Relaxed structures: amorphous Si60La21B19 oxide

A learned potential made each cell by melting and quenching, and DFT then relaxed it at 0 K.

A cell of the glass, with its volume free (B7La7O63Si21), relaxed in r2SCAN+rVV10:
98
Lattice="11.0565 0 0 0 11.0565 0 0 0 11.0565" pbc="T T T"
O 4.01 7.469 0.093
O 0.639 1.495 0.184
O 10.808 7.829 0.349
La 9.137 1.965 0.447
La 2.722 2.692 0.518
O 4.036 4.902 0.463
O 1.015 10.175 0.646
B 0.292 0.312 0.802
O 5.284 2.998 0.821
B 5.46 4.417 0.779
O 8.786 4.569 1.093
Si 0.543 8.789 1.392
O 10.223 0.305 1.571
O 3.774 0.954 1.63
Si 3.475 7.877 1.579
O 1.875 7.858 1.705
O 7.116 8.738 1.822
O 4.059 9.345 1.81
O 5.883 4.9 2.14
O 8.078 6.701 2.541
O 7.887 2.051 2.607
O 1.972 3.245 2.637
Si 9.015 5.404 2.562
O 3.897 6.726 2.644
Si 3.601 10.726 2.589
O 10.551 5.779 2.796
B 7.706 8.016 2.795
La 5.628 2.238 2.863
O 10.962 8.921 2.861
Si 4.901 5.575 3.194
O 2.285 10.593 3.453
O 5.016 10.963 3.49
O 10.288 2.274 3.708
O 4.121 4.239 3.738
O 8.519 4.344 3.678
Si 8.777 2.738 3.827
Si 2.673 3.502 4.017
La 0.631 7.104 4.098
O 7.906 8.487 4.072
La 0.03 0.207 4.243
O 5.594 6.216 4.495
O 3.231 2.13 4.735
B 8.011 9.709 4.721
O 4.696 8.688 4.764
Si 5.273 10.185 4.912
O 9.163 10.344 4.891
O 1.945 4.555 5.078
O 8.055 2.407 5.274
O 6.825 10.27 5.266
Si 4.839 7.259 5.481
O 3.233 6.79 5.669
O 4.297 10.985 5.912
Si 3.165 1.075 6.01
O 10.81 7.497 6.119
O 1.662 0.649 6.306
Si 2.699 5.374 6.286
O 10.222 1.869 6.746
Si 8.782 2.554 6.741
O 4.045 4.62 6.772
O 5.67 7.34 6.826
O 8.309 7.756 7.139
O 8.847 4.133 7.183
O 3.716 1.954 7.282
Si 9.916 7.941 7.35
O 1.65 5.523 7.506
O 10.171 9.539 7.729
Si 6.94 7.187 7.836
O 7.787 1.989 7.897
B 4.845 1.933 8.048
O 7.216 5.594 8.081
O 5.528 0.807 8.341
B 8.206 4.669 8.254
La 0.705 1.591 8.386
Si 4.285 4.353 8.353
O 7.729 10.482 8.379
O 5.317 3.14 8.56
Si 7.097 0.87 8.805
O 10.282 7.197 8.806
Si 9.267 10.251 8.87
O 2.872 3.798 9.02
Si 1.54 4.837 8.999
O 4.478 5.793 9.072
O 6.551 7.915 9.185
O 0.376 3.822 9.308
O 9.941 0.534 9.43
O 8.528 4.295 9.567
O 2.848 0.944 9.696
B 3.559 10.97 9.901
O 2.04 5.933 10.125
O 9.047 9.174 10.105
O 4.265 9.968 10.093
Si 9.709 7.679 10.256
O 7.271 0.929 10.416
Si 3.651 6.058 10.451
O 8.509 6.709 10.713
Si 7.983 5.188 10.84
La 6.456 9.323 10.835
O 6.403 4.988 10.917

A cell of the glass, with its volume free (B6La8O63Si21), relaxed in r2SCAN+rVV10:
98
Lattice="11.1205 0 0 0 11.1205 0 0 0 11.1205" pbc="T T T"
O 7.394 2.254 0.055
La 1.957 7.778 0.291
Si 4.235 4.922 0.444
B 3.22 2.199 0.453
O 6.235 9.466 0.516
O 1.88 2.162 0.632
O 7.864 6.283 0.639
O 5.837 5.1 0.693
O 3.881 3.365 0.801
La 8.813 8.739 0.867
La 8.559 3.958 0.983
B 6.573 6.251 0.991
O 3.775 8.711 1.125
La 0.225 0.512 1.167
O 3.214 5.851 1.27
La 1.25 4.287 1.476
Si 5.266 8.688 1.63
O 5.976 7.236 1.726
O 11.099 7.847 1.713
O 10.337 5.384 1.953
O 9.034 10.85 2.092
O 10.785 2.654 2.269
Si 10.326 6.806 2.711
O 1.648 10.959 2.798
O 8.878 7.428 3.098
O 5.522 9.34 3.085
Si 8.612 0.344 3.496
O 8.813 1.956 3.635
Si 10.232 2.731 3.784
O 1.924 4.301 3.908
O 7.091 0.159 4
O 4.306 4.021 4.102
Si 1.895 10.162 4.135
B 3.033 3.543 4.156
O 11.088 6.66 4.222
O 3.204 9.236 4.261
O 9.982 4.167 4.403
O 0.689 9.122 4.373
O 2.866 2.211 4.514
Si 4.778 9.223 4.525
O 9.587 10.802 4.628
O 0.188 2.034 4.821
O 6.641 5.073 4.791
La 7.782 6.88 5.247
O 5.284 7.839 5.186
Si 0.138 7.934 5.23
Si 5.207 4.597 5.331
Si 1.646 1.575 5.354
O 1.849 -0.001 5.476
O 5.186 10.472 5.504
Si 6.677 11.084 5.552
La 0.486 4.701 5.832
O 9.821 8.432 5.83
O 4.364 5.789 6.032
Si 9.326 10.027 6.013
O 7.682 9.894 6.146
O 6.9 1.313 6.394
B 4.747 7.114 6.399
O 1.068 7.344 6.421
O 5.321 3.403 6.466
O 9.527 5.636 6.584
O 1.667 2.306 6.829
O 3.654 7.808 7.041
Si 6.542 2.68 7.219
O 5.994 7.082 7.246
O 10.09 10.647 7.231
O 7.751 3.772 7.32
Si 2.254 7.289 7.605
Si 9.012 4.667 7.753
O 2.194 5.656 7.906
O 8.096 7.507 8.034
O 10.255 3.608 8.056
B 6.731 7.72 8.174
Si 1.786 1.969 8.416
O 2.765 0.731 8.697
O 6.243 2.218 8.744
O 1.758 8.079 8.907
O 0.328 1.488 9.009
B 8.915 6.954 9.05
La 11.085 9.719 9
O 8.806 1.599 9.059
O 2.237 3.341 9.104
O 8.839 5.55 9.126
O 6.315 8.479 9.232
Si 10.149 2.473 9.269
Si 2.402 4.933 9.368
O 4.4 10.1 9.73
Si 7.316 1.513 9.771
O 9.671 7.754 9.802
O 6.956 11.032 9.752
O 3.92 5.168 9.954
Si 5.944 9.82 10.053
Si 3.194 11.103 10.108
O 1.358 5.485 10.451
O 10.235 3.123 10.728
O 1.87 10.369 10.671
O 10.21 10.171 10.929
O 3.892 1.124 11.056

A cell of the glass, with its volume free (B7La7O63Si21), relaxed in r2SCAN+rVV10:
98
Lattice="11.2439 0 0 0 11.2439 0 0 0 11.2439" pbc="T T T"
O 1.699 3.356 0.038
O 4.663 3.153 0.241
Si 0.443 4.28 0.332
O 4.668 6.652 0.404
O 7.972 1.919 0.53
O 7.254 4.942 0.61
O 2.613 10.305 0.597
La 2.452 1.53 1.027
O 9.288 10.871 1.156
La 10.191 8.358 1.717
O 9.113 6.519 1.758
Si 5.046 7.269 1.849
O 0.268 1.074 1.851
La 6.356 2.941 1.889
Si 7.644 5.872 1.893
O 4.476 8.772 1.921
O 0.409 4.579 1.955
O 6.644 7.202 2.03
Si 3.099 9.631 1.955
Si 10.205 0.355 2.337
O 4.513 1.408 2.442
O 1.863 8.639 2.455
O 4.353 6.317 2.957
O 7.363 4.89 3.149
O 3.333 10.729 3.134
O 9.11 1.163 3.27
O 10.592 10.27 3.29
B 4.289 0.468 3.394
Si 0.517 3.884 3.376
O 10.426 3.047 3.643
O 1.935 3.066 3.553
O 0.091 7.387 3.795
B 3.432 6.092 3.928
Si 1.558 8.151 3.98
B 9.585 2.115 4.121
O 6.182 2.907 4.434
B 2.964 3.522 4.39
O 3.332 4.831 4.396
O 0.574 4.993 4.54
O 2.682 7.117 4.475
O 4.903 0.51 4.629
Si 10.864 6.229 4.905
O 1.242 9.403 4.933
Si 11.015 10.147 4.918
O 9.326 5.965 5.026
O 3.614 2.658 5.193
Si 5.122 2.012 5.253
O 11.235 0.422 5.438
O 9.265 2.108 5.471
La 7.47 4.717 5.516
O 9.908 9.316 5.671
Si 10.567 1.578 6.354
O 0.205 6.749 6.353
O 0.362 2.812 6.465
O 5.561 1.978 6.806
O 7.461 6.767 6.98
O 2.469 5.543 7.183
O 5.103 5.734 7.157
O 5.205 8.335 7.455
O 7.666 3.466 7.633
Si 0.967 5.99 7.571
La 9.369 8.244 7.594
B 0.774 3.334 7.665
Si 6.066 6.987 7.709
O 10.209 1.184 7.843
Si 6.719 2.183 7.919
O 0.26 4.592 8.006
O 7.533 0.796 8.123
Si 3.799 5.369 8.09
O 2.977 9.741 8.054
O 1.67 2.709 8.434
Si 4.475 9.423 8.447
O 7.692 9.378 8.415
O 0.765 7.128 8.737
O 10.586 10.207 8.675
O 5.41 10.719 8.656
O 4.072 3.992 8.826
B 10.173 0.244 8.863
Si 7.01 10.715 8.935
B 2.074 1.757 9.328
O 3.565 6.45 9.274
O 6.038 2.477 9.386
O 6.141 6.74 9.357
O 9.631 6.399 9.544
O 3.419 1.701 9.74
La 1.487 9.786 9.718
O 1.288 0.817 9.874
Si 4.543 2.885 9.917
O 9.651 0.738 10.04
La 8.454 4.281 9.985
O 4.464 8.73 9.978
Si 11.083 6.812 10.102
Si 4.743 7.147 10.136
O 7.332 10.885 10.539
O 11.106 8.242 10.886
O 10.275 3.774 11.017
O 0.685 5.795 10.995
Si 8.529 0.541 11.181

A cell of the glass, with its volume free (B7La7O63Si21), relaxed in r2SCAN+rVV10:
98
Lattice="11.4096 0 0 0 11.4096 0 0 0 11.4096" pbc="T T T"
O 10.275 8.689 0.011
O 3.903 8.875 0.075
O 8.414 2.849 0.186
La 0.625 6.833 0.253
Si 5.194 9.77 0.351
O 10.002 11.004 0.761
O 6.312 1.499 1.128
O 4.894 4.521 1.443
Si 7.69 2.335 1.494
O 9.989 6.449 1.729
O 5.489 10.045 1.899
O 1.608 6.138 2.206
Si 9.292 11.236 2.174
O 8.628 1.284 2.331
O 8.144 10.086 2.319
O 7.201 3.511 2.513
Si 5.961 4.56 2.606
O 6.672 6.057 2.662
Si 6.684 9.957 2.983
B 9.92 6.568 3.068
O 10.443 11.055 3.291
O 0.883 3.934 3.521
Si 0.999 5.575 3.552
O 6.547 8.492 3.622
O 8.833 7.16 3.694
Si 7.241 7.064 3.785
O 10.919 6.153 3.908
O 5.28 4.33 4.095
O 6.551 11.094 4.118
O 2.472 1.947 4.342
Si 11.249 0.107 4.589
Si 1.127 2.795 4.62
O 1.383 11.004 4.595
O 3.987 11.202 4.616
O 11.304 1.742 4.735
O 1.822 5.888 4.966
Si 5.443 0.286 5.099
Si 2.625 0.507 5.14
O 5.462 1.887 5.187
O 6.859 6.595 5.306
Si 5.701 3.462 5.379
O 7.256 3.721 5.742
O 10.517 10.854 5.85
O 1.319 3.539 6.1
Si 1.423 5.183 6.391
O 5.519 8.821 6.548
O 4.779 4.005 6.631
Si 7.74 6.815 6.647
O 2.65 0.783 6.723
O 9.743 3.722 6.716
O 5.668 11.203 6.65
B 10.064 5.048 6.771
O 9.052 5.948 6.754
O 8.283 8.331 6.813
O 11.333 5.525 6.906
Si 8.188 3.191 6.968
La 4.328 6.929 6.987
B 5.828 9.913 7.204
O 8.12 1.674 7.344
Si 10.692 10.81 7.442
O 2.512 5.55 7.48
O 6.667 6.358 7.802
O 0.578 9.928 7.922
B 4.358 3.863 7.953
B 8.666 8.926 7.968
O 9.386 10.045 8.005
O 10.793 0.858 8.11
O 7.624 3.984 8.343
La 1.04 2.322 8.377
O 3.481 2.981 8.443
La 4.275 0.666 8.596
O 6.137 10.058 8.567
O 4.023 8.11 8.842
O 5.011 4.731 8.865
Si 6.639 5.123 8.928
O 8.126 8.484 9.19
O 2.148 0.102 9.385
Si 1.152 10.242 9.43
O 10.7 3.347 9.537
La 8.692 1.661 9.648
O 6.101 1.743 9.792
Si 7.193 9.732 9.794
O 1.764 8.845 10.046
B 11.105 4.452 10.246
Si 3.227 8.079 10.222
O 7.993 10.976 10.288
O 6.954 5.636 10.377
O 11.297 10.598 10.364
O 10.324 5.602 10.456
O 1.014 4.492 10.716
O 2.856 6.621 10.769
O 5.01 11.182 10.991
O 6.463 8.969 11.059
Si 5.399 1.401 11.218
O 3.962 2.111 11.207
La 3.444 4.334 11.157
B 10.485 10.028 11.322
La 8.536 6.903 11.351

A cell of the glass, with its volume free (B6La8O63Si21), relaxed in r2SCAN+rVV10:
98
Lattice="11.1933 0 0 0 11.1933 0 0 0 11.1933" pbc="T T T"
B 8.955 4.044 0.084
Si 3.352 2.549 0.167
O 6.695 10.595 0.227
O 2.031 3.504 0.268
O 3.746 7.68 0.274
O 0.847 8.873 0.345
O 4.603 3.532 0.393
O 10.438 3.958 0.426
O 10.204 6.983 0.424
O 10.998 1.383 0.517
Si 8.587 6.633 0.481
O 8.516 2.725 0.572
O 8.309 5.065 0.877
Si 5.27 7.568 0.996
Si 10.058 2.524 1.161
O 3.325 1.37 1.314
Si 11.079 8.03 1.301
O 5.292 5.992 1.351
O 7.87 7.59 1.494
La 2.789 5.271 1.572
La 6.322 3.881 1.939
La 7.594 9.779 2.133
O 10.188 9.077 2.174
O 0.85 7.229 2.327
O 5.388 8.483 2.34
B 4.055 0.958 2.366
O 5.28 1.524 2.697
O 10.041 2.376 2.749
O 0.962 10.718 2.939
O 0.719 4.782 2.98
O 9.483 0.008 3.141
O 7.753 1.577 3.118
O 3.62 11.089 3.135
O 3.604 4.07 3.3
O 9.744 6.263 3.341
Si 10.684 10.145 3.37
Si 0.203 6.21 3.467
B 9.164 1.392 3.612
O 7.284 5.086 3.597
Si 6.403 1.045 3.843
Si 2.303 10.421 3.792
O 6.349 10.635 4.006
O 2.638 8.889 4.147
Si 8.377 6.029 4.194
O 7.733 7.506 4.672
La 4.963 8.716 4.742
La 10.758 3.506 4.822
Si 3.188 3.686 4.83
O 10.784 9.434 4.788
O 9.481 1.683 4.919
O 3.542 2.075 5.036
O 0.61 6.604 4.965
O 6.216 1.894 5.192
O 1.653 3.657 5.329
O 2.11 11.066 5.316
O 8.972 5.299 5.59
O 4.081 4.609 5.808
B 7.948 8.069 5.914
Si 3.122 0.915 6.055
La 1.09 8.413 6.143
O 7.155 9.156 6.21
O 4.56 0.195 6.402
Si 5.774 1.334 6.655
O 5.342 7.068 6.714
O 8.858 7.568 6.798
O 3.39 8.38 6.784
Si 9.153 5.974 7.07
O 7.029 0.463 7.171
O 2.388 1.33 7.429
B 4.284 7.557 7.392
Si 7.376 10.151 7.501
O 5.343 2.5 7.629
La 4.938 4.713 7.737
O 10.547 5.695 7.781
O 8.959 10.052 7.778
O 7.91 5.403 8.002
O 2.53 3.879 8.458
Si 2.367 2.304 8.709
O 4.076 6.995 8.727
O 6.498 9.642 8.765
O 11.029 9.143 9.095
Si 9.616 9.973 9.23
O 0.745 2.174 9.261
B 8.289 5.407 9.344
O 2.395 8.753 9.419
O 10.009 0.302 9.622
La 0.532 4.69 9.629
O 8.829 4.258 9.849
O 3.32 1.786 9.91
Si 3.105 7.398 9.997
O 8.172 6.554 10.063
Si 1.123 9.452 10.077
Si 0.168 0.965 10.203
O 1.329 11.037 10.183
O 2.024 6.249 10.314
O 8.584 9.291 10.278
Si 6.892 9.444 10.337
O 6.113 8.122 10.87

A cell of the glass, with its volume free (B7La7O63Si21), relaxed in r2SCAN+rVV10:
98
Lattice="10.9533 0 0 0 10.9533 0 0 0 10.9533" pbc="T T T"
La 1.883 3.274 0.091
O 4.807 9.099 0.082
O 9.851 9.946 0.055
Si 3.201 9.352 0.214
Si 10.596 6.128 0.426
O 5.489 2.858 0.5
O 7.622 8.92 0.499
O 2.727 10.875 0.499
O 6.286 0.187 0.608
O 3.971 6.445 0.8
B 8.797 9.59 1.04
O 0.892 6.817 1.131
B 7.255 0.616 1.458
O 7.509 4.302 1.458
O 9.375 6.04 1.484
Si 6.403 3.173 1.74
O 2.936 8.621 1.706
O 8.409 10.877 1.66
O 1.566 1.804 1.825
Si 2.21 0.342 2
O 2.306 4.401 1.997
O 7.217 1.805 2.128
Si 3.918 7.373 2.091
O 9.468 8.814 2.11
Si 8.776 4.809 2.391
La 10.172 1.458 2.489
O 9.866 3.645 2.524
O 1.026 10.4 2.643
O 5.279 7.941 2.708
O 3.58 0.322 2.865
La 0.716 8.115 2.945
O 5.476 3.611 2.986
O 3.116 6.608 3.307
B 8.869 8.492 3.326
Si 2.479 5.061 3.396
O 7.578 8.841 3.521
O 8.234 5.338 3.814
Si 6.068 8.603 3.976
Si 4.275 0.218 4.293
O 1.163 5.374 4.34
O 9.638 7.883 4.271
O 5.514 10.121 4.263
O 9.252 0.774 4.432
Si 4.824 3.34 4.41
O 3.483 4.28 4.466
O 4.619 1.759 4.713
O 7.461 2.309 5.029
O 6.049 7.534 5.191
B 8.504 1.443 5.27
O 3.236 10.531 5.36
O 5.709 4.033 5.622
B 1.39 5.092 5.706
La 8.218 6.367 5.712
O 1.109 3.8 6.102
Si 6.868 3.066 6.368
O 1.929 6.038 6.508
La 4.408 6.33 6.482
O 8.723 1.332 6.675
O 1.072 1.281 6.853
Si 3.392 9.961 6.876
O 3.933 8.479 7.007
O 8.032 3.905 7.101
O 10.282 10.187 7.129
O 5.922 2.052 7.24
O 7.691 9.823 7.247
O 3.266 2.705 7.256
Si 1.63 2.774 7.252
O 1.814 9.745 7.357
Si 8.862 10.908 7.459
O 6.395 5.937 7.559
O 9.939 6.585 7.583
Si 0.706 10.881 7.64
O 4.065 0.198 7.746
Si 4.473 1.768 7.919
B 7.35 9.168 8.426
La 1.443 7.434 8.479
O 0.922 3.157 8.649
O 8.018 8.024 8.735
Si 9.126 6.882 8.933
O 8.932 0.513 9.003
Si 6.676 5.339 9.032
O 3.408 6.351 8.975
La 9.513 3.362 9.058
O 0.547 0.137 9.239
O 6.462 9.754 9.24
O 6.296 3.802 9.371
O 8.291 5.523 9.39
O 4.504 2.118 9.479
O 2.351 8.717 10.007
Si 10.135 0.3 10.138
B 5.134 3.247 10.145
O 5.844 6.267 10.068
O 10.208 7.171 10.107
O 4.04 4.29 10.28
Si 4.275 5.91 10.263
O 10.884 4.718 10.603
O 10.188 1.757 10.843
Si 6.309 9.661 10.863
